Relaxed surfaces of Zr3Te4 (R3m)

Miller indices refer to the conventional cell with roughly a = 3.8 Å, c = 44.1 Å. A slab's termination, or an adsorbate's site, needn't be the most stable one. Unless it was free, the lattice is the bulk crystal's, which may come from another functional.

A (0001) slab (8 Te and 6 Zr atoms, net moment 0.1 μB), relaxed in r2SCAN+rVV10 with the first 8 atoms held:
14
Lattice="3.8349 0 0 -1.9174 3.3211 0 0 0 41.3043" pbc="T T F"
Zr 0 0 13.239
Te 0 2.214 15.143
Zr 0 0 17.16
Te 0 2.214 18.979
Te 1.917 1.107 22.325
Zr 0 2.214 24.149
Te 1.917 1.107 26.16
Zr 0 2.214 28.064
Te 0 2.214 7.5
Zr 0 0 9.323
Te 0 2.214 11.336
Te 1.917 1.107 29.967
Zr 0 2.214 31.98
Te 1.917 1.107 33.803
